Relaxed surfaces of SiC (F-43m)

Miller indices refer to the conventional cell with roughly a = 4.4 Å. A slab's termination, or an adsorbate's site, needn't be the most stable one. Unless it was free, the lattice is the bulk crystal's, which may come from another functional.

A (221) slab (15 C and 15 Si atoms), relaxed in r2SCAN with the first 12 atoms held:
30
Lattice="3.0803 0 0 0 9.241 0 0 0 24.2476" pbc="T T F"
Si 0 1.027 10.127
C 0 4.621 10.49
Si 1.54 3.594 10.853
C 1.54 7.187 11.216
Si 0 6.161 11.579
C 0 0.513 11.942
Si 1.54 8.728 12.305
C 1.54 3.08 12.668
Si 0 2.054 13.031
C 0 5.647 13.394
Si 1.54 4.621 13.757
C 1.54 8.214 14.12
C 1.54 0.951 6.905
Si 0 0.252 7.4
C 0 3.516 7.748
Si 1.54 2.562 7.8
C 1.54 6.105 8.43
Si 0 5.145 8.597
C 0 8.678 9.051
Si 1.54 7.655 9.362
C 1.54 2.047 9.784
Si 0 7.193 14.488
C 0 1.513 14.85
Si 1.54 0.499 15.257
Si 0 3.112 15.694
C 1.54 4.082 15.676
C 0 6.648 16.364
Si 1.54 5.632 16.827
C 1.54 9.229 17.025
Si 0 8.35 17.061

A (511) slab (30 C and 30 Si atoms), relaxed in r2SCAN with the first 24 atoms held:
60
Lattice="6.1607 0 0 -1.5402 8.0029 0 0 0 26.0858" pbc="T T F"
C 1.54 2.075 10.842
C 4.621 2.075 10.842
Si 1.54 6.817 11.052
Si 4.621 6.817 11.052
C 1.54 5.039 11.681
C 4.621 5.039 11.681
Si 0 1.778 11.89
Si 3.08 1.778 11.89
C 0 0 12.519
C 3.08 0 12.519
Si 0 4.742 12.729
Si 3.08 4.742 12.729
C 0 2.964 13.357
C 3.08 2.964 13.357
Si 0 7.707 13.567
Si 3.08 7.707 13.567
C 0 5.928 14.196
C 3.08 5.928 14.196
Si 1.54 2.668 14.405
Si 4.621 2.668 14.405
C 1.54 0.889 15.034
C 4.621 0.889 15.034
Si 1.54 5.632 15.244
Si 4.621 5.632 15.244
Si 1.918 7.895 7.075
Si 4.236 7.889 7.107
C 1.528 6.272 7.588
C 4.641 6.26 7.57
Si -0.191 3.026 7.692
Si 3.282 3.005 7.688
C 0.026 1.244 8.303
C 3.054 1.235 8.3
Si 0 5.949 8.518
Si 3.085 5.868 8.467
C 3.087 4.132 9.179
C -0.004 4.167 9.181
Si 1.542 0.894 9.363
Si 4.617 0.873 9.393
C 0 7.127 10.022
C 3.08 7.09 10.012
Si 1.537 3.849 10.197
Si 4.625 3.861 10.215
C 1.523 3.829 15.778
Si 3.078 0.606 16.044
C 4.638 3.885 15.957
Si 0.001 0.528 16.123
C 1.54 6.86 16.602
Si 3.003 3.645 16.891
C 4.619 6.767 16.909
Si 0.085 3.543 16.955
C 3.069 1.957 17.517
C 0.003 1.743 17.654
Si 0.157 6.533 17.864
Si 2.925 6.558 17.865
C 0.845 4.795 18.166
C 2.234 4.831 18.153
Si 1.637 1.285 18.401
Si 4.519 1.318 18.399
C 0.804 7.794 19.079
C 2.287 7.816 19.077

A (310) slab (15 C and 15 Si atoms), relaxed in r2SCAN with the first 12 atoms held:
30
Lattice="4.3563 0 0 0 6.8878 0 0 0 24.0518" pbc="T T F"
C 3.267 0 10.304
Si 2.178 3.444 10.304
C 1.089 2.066 10.993
Si 0 5.51 10.993
Si 2.178 0.689 11.681
C 3.267 4.133 11.681
Si 0 2.755 12.37
C 1.089 6.199 12.37
C 3.267 1.378 13.059
Si 2.178 4.821 13.059
Si 0 0 13.748
C 1.089 3.444 13.748
Si 3.959 0.28 7.164
Si 2.173 2.102 7.543
C 3.35 5.554 7.571
C 1.085 0.709 8.224
Si 4.349 4.164 8.25
C 3.286 2.775 8.938
Si 2.164 6.167 8.871
Si 4.348 1.389 9.637
C 1.105 4.806 9.613
C 3.213 5.459 14.411
Si 2.236 2.117 14.465
C 1.238 0.719 15.103
Si 4.28 4.089 15.185
C 3.335 2.662 15.868
Si 2.204 6.148 15.863
Si 4.32 1.248 16.308
C 0.502 5.463 16.444
C 3.886 6.376 16.797

A (211) slab (30 C and 30 Si atoms), relaxed in r2SCAN with the first 20 atoms held:
60
Lattice="6.1607 0 0 0 7.5452 0 0 0 26.169" pbc="T T F"
C 1.54 0.629 11.306
C 4.621 0.629 11.306
Si 1.54 2.515 11.306
Si 4.621 2.515 11.306
Si 0 0 12.195
Si 3.08 0 12.195
C 0 5.659 12.195
C 3.08 5.659 12.195
C 1.54 3.144 13.085
C 4.621 3.144 13.085
Si 1.54 5.03 13.085
Si 4.621 5.03 13.085
C 0 0.629 13.974
C 3.08 0.629 13.974
Si 0 2.515 13.974
Si 3.08 2.515 13.974
Si 1.54 0 14.863
Si 4.621 0 14.863
C 1.54 5.659 14.863
C 4.621 5.659 14.863
C 0.017 5.722 6.909
C 3.063 5.722 6.909
Si 3.46 7.41 7.039
Si 5.781 7.41 7.039
Si 4.621 4.973 7.51
Si 1.54 5.064 7.658
C 1.54 3.246 7.911
C 4.621 3.192 7.865
Si 0 2.558 8.609
Si 3.08 2.558 8.609
C 0.025 0.681 8.654
C 3.056 0.681 8.654
C 4.621 5.643 9.513
C 1.54 5.664 9.534
Si 1.54 7.539 9.511
Si 4.621 7.527 9.535
C 0 3.144 10.45
C 3.081 3.144 10.45
Si 3.085 5.025 10.391
Si 6.156 5.025 10.391
Si 3.089 5.034 15.742
Si 6.152 5.034 15.742
C 3.086 3.151 15.789
C 6.155 3.151 15.789
C 1.54 0.62 16.57
Si 1.54 2.495 16.631
C 4.621 0.633 16.74
Si 4.621 2.506 16.684
C 3.115 5.687 17.545
C 6.126 5.687 17.545
Si 0.058 0.018 17.567
Si 3.023 0.018 17.567
Si 1.54 5.085 18.122
C 4.621 3.1 18.527
C 1.54 3.387 18.607
Si 4.621 5.119 18.659
C 0.794 0.791 19.105
C 2.286 0.791 19.105
Si 0.076 2.425 19.104
Si 3.005 2.425 19.104

A (211) slab (30 C and 30 Si atoms), relaxed in r2SCAN with the first 24 atoms held:
60
Lattice="6.1607 0 0 0 7.5452 0 0 0 27.0582" pbc="T T F"
C 1.54 0.629 11.306
C 4.621 0.629 11.306
Si 1.54 2.515 11.306
Si 4.621 2.515 11.306
Si 0 0 12.195
Si 3.08 0 12.195
C 0 5.659 12.195
C 3.08 5.659 12.195
C 1.54 3.144 13.085
C 4.621 3.144 13.085
Si 1.54 5.03 13.085
Si 4.621 5.03 13.085
C 0 0.629 13.974
C 3.08 0.629 13.974
Si 0 2.515 13.974
Si 3.08 2.515 13.974
Si 1.54 0 14.863
Si 4.621 0 14.863
C 1.54 5.659 14.863
C 4.621 5.659 14.863
C 0 3.144 15.752
C 3.08 3.144 15.752
Si 0 5.03 15.752
Si 3.08 5.03 15.752
Si 0 7.25 6.857
C 1.508 3.379 7.74
C 4.653 3.38 7.739
C 3.08 6.43 7.656
Si 1.476 5.197 7.844
Si 4.685 5.198 7.843
C 0 0.643 8.539
Si 0 2.633 8.507
Si 3.08 2.97 8.467
C 3.08 7.52 8.476
Si 1.477 7.523 9.532
Si 4.683 7.522 9.532
C 1.49 5.665 9.658
C 4.671 5.665 9.658
C 0 3.095 10.418
C 3.08 3.119 10.383
Si 3.08 5.043 10.44
Si 0 4.961 10.481
C 4.621 0.661 16.62
Si 4.62 2.563 16.645
C 1.54 0.643 16.664
Si 1.541 2.521 16.669
C 0.015 5.646 17.495
C 3.066 5.645 17.495
Si 3.092 7.526 17.489
Si 6.15 7.526 17.489
C 4.62 3.236 18.486
Si 1.54 5.127 18.49
Si 4.62 5.299 18.456
C 1.54 3.077 18.613
Si 6.077 2.293 19.246
C 3.306 0.406 19.346
C 5.934 0.406 19.345
Si 3.164 2.294 19.253
C 4.62 7.222 19.384
Si 1.542 6.988 20.202

A (211) slab (30 C and 30 Si atoms), relaxed in r2SCAN with the first 24 atoms held:
60
Lattice="6.1607 0 0 0 7.5452 0 0 0 27.0582" pbc="T T F"
C 1.54 0.629 11.306
C 4.621 0.629 11.306
Si 1.54 2.515 11.306
Si 4.621 2.515 11.306
Si 0 0 12.195
Si 3.08 0 12.195
C 0 5.659 12.195
C 3.08 5.659 12.195
C 1.54 3.144 13.085
C 4.621 3.144 13.085
Si 1.54 5.03 13.085
Si 4.621 5.03 13.085
C 0 0.629 13.974
C 3.08 0.629 13.974
Si 0 2.515 13.974
Si 3.08 2.515 13.974
Si 1.54 0 14.863
Si 4.621 0 14.863
C 1.54 5.659 14.863
C 4.621 5.659 14.863
C 0 3.144 15.752
C 3.08 3.144 15.752
Si 0 5.03 15.752
Si 3.08 5.03 15.752
Si 0 7.169 6.85
C 3.08 6.464 7.674
C 1.514 3.405 7.753
C 4.647 3.406 7.753
Si 1.473 5.238 7.826
Si 4.687 5.239 7.826
C 3.08 0.02 8.484
C 0 0.636 8.529
Si 0 2.627 8.489
Si 3.08 2.96 8.48
Si 1.478 7.529 9.529
Si 4.682 7.529 9.528
C 1.493 5.669 9.656
C 4.667 5.669 9.656
C 0 3.094 10.413
C 3.08 3.121 10.39
Si 3.08 5.047 10.437
Si 0 4.962 10.473
C 4.621 0.66 16.624
Si 4.62 2.56 16.647
C 1.54 0.641 16.664
Si 1.54 2.519 16.665
C 0.015 5.645 17.498
C 3.065 5.644 17.498
Si 3.091 7.526 17.489
Si 6.15 7.526 17.489
C 4.62 3.237 18.504
Si 1.54 5.123 18.489
Si 4.62 5.303 18.461
C 1.54 3.077 18.607
Si 3.156 2.297 19.241
Si 6.085 2.296 19.236
C 3.302 0.407 19.347
C 5.938 0.407 19.346
C 4.62 7.224 19.389
Si 1.541 6.998 20.193

A (311) slab (24 C and 24 Si atoms), relaxed in r2SCAN with the first 20 atoms held:
48
Lattice="3.0803 0 0 0 10.2163 0 0 0 29.1531" pbc="T T F"
Si 1.54 3.251 11.785
Si 0 8.359 11.785
C 1.54 1.393 12.114
C 0 6.501 12.114
Si 0 0.929 13.099
Si 1.54 6.037 13.099
C 1.54 4.179 13.427
C 0 9.288 13.427
Si 0 3.715 14.412
Si 1.54 8.823 14.412
C 0 1.858 14.741
C 1.54 6.966 14.741
Si 1.54 1.393 15.726
Si 0 6.501 15.726
C 0 4.644 16.054
C 1.54 9.752 16.054
Si 1.54 4.179 17.039
Si 0 9.288 17.039
C 1.54 2.322 17.368
C 0 7.43 17.368
C 1.54 1.136 7.436
Si 1.54 6.039 7.418
C 0 7.165 7.403
Si 0 0.175 7.887
C 1.54 2.363 8.062
C 0 8.472 8.126
Si 0 2.634 9.105
Si 1.54 8.041 9.202
C 1.54 6.166 9.433
C 0 0.823 9.655
Si 0 5.607 10.379
Si 1.54 0.429 10.56
C 0 3.721 10.701
C 1.54 8.828 10.865
Si 0 1.854 18.347
Si 1.54 6.962 18.347
C 0 0.004 18.691
C 1.54 5.112 18.69
Si 0 4.657 19.683
Si 1.54 9.765 19.683
C 0 2.778 19.984
C 1.54 7.886 19.984
Si 1.54 2.381 20.985
Si 0 7.489 20.985
C 1.54 0.464 21.396
C 0 5.573 21.395
Si 1.54 4.724 22.141
Si 0 9.833 22.143

A (531) slab (30 C and 30 Si atoms), relaxed in r2SCAN with the first 24 atoms held:
60
Lattice="5.3353 0 0 1.7784 10.5213 0 0 0 24.7651" pbc="T T F"
Si 1.778 1.503 10.542
Si 2.668 6.764 10.542
C 3.557 2.104 10.726
C 4.446 7.365 10.726
Si 3.557 3.908 11.278
Si 4.446 9.169 11.278
C 5.335 4.509 11.462
C 6.225 9.77 11.462
Si 4.446 1.052 12.014
Si 5.335 6.313 12.014
C 0.889 1.653 12.198
C 1.778 6.914 12.198
Si 0.889 3.457 12.751
Si 1.778 8.718 12.751
C 2.668 4.058 12.935
C 3.557 9.319 12.935
Si 1.778 0.601 13.487
Si 2.668 5.862 13.487
C 3.557 1.202 13.671
C 4.446 6.463 13.671
Si 3.557 3.006 14.223
Si 4.446 8.267 14.223
C 5.335 3.607 14.407
C 6.225 8.868 14.407
C 1.669 0.481 7.064
Si 1.961 10.052 7.154
C 1.803 5.896 7.607
Si 1.872 2.1 7.719
Si 2.545 7.751 7.66
C 3.431 2.976 7.757
C 4.313 8.162 7.778
Si 3.013 4.618 8.232
Si 4.419 9.932 8.234
C 6.018 5.642 8.395
C 4.376 0.118 8.485
Si 4.385 1.941 8.995
Si 5.299 7.301 9.018
C 0.822 2.554 9.192
C 1.727 7.89 9.357
Si 0.895 4.342 9.787
Si 1.792 9.653 9.855
C 2.715 4.948 10.028
C 3.571 10.237 9.991
Si 4.431 0.154 14.952
Si 5.321 5.385 14.996
C 0.874 0.783 15.108
C 1.748 6.01 15.163
Si 1.783 7.801 15.747
Si 0.844 2.571 15.795
C 2.653 3.181 15.914
C 3.544 8.422 15.898
Si 2.849 4.971 16.189
Si 3.388 10.212 16.433
C 4.429 5.619 16.612
C 3.387 0.318 16.756
Si 4.647 7.358 16.915
Si 3.747 2.105 16.989
C 6.221 8.063 17.345
C 5.397 2.407 17.386
Si 6.563 9.815 17.478
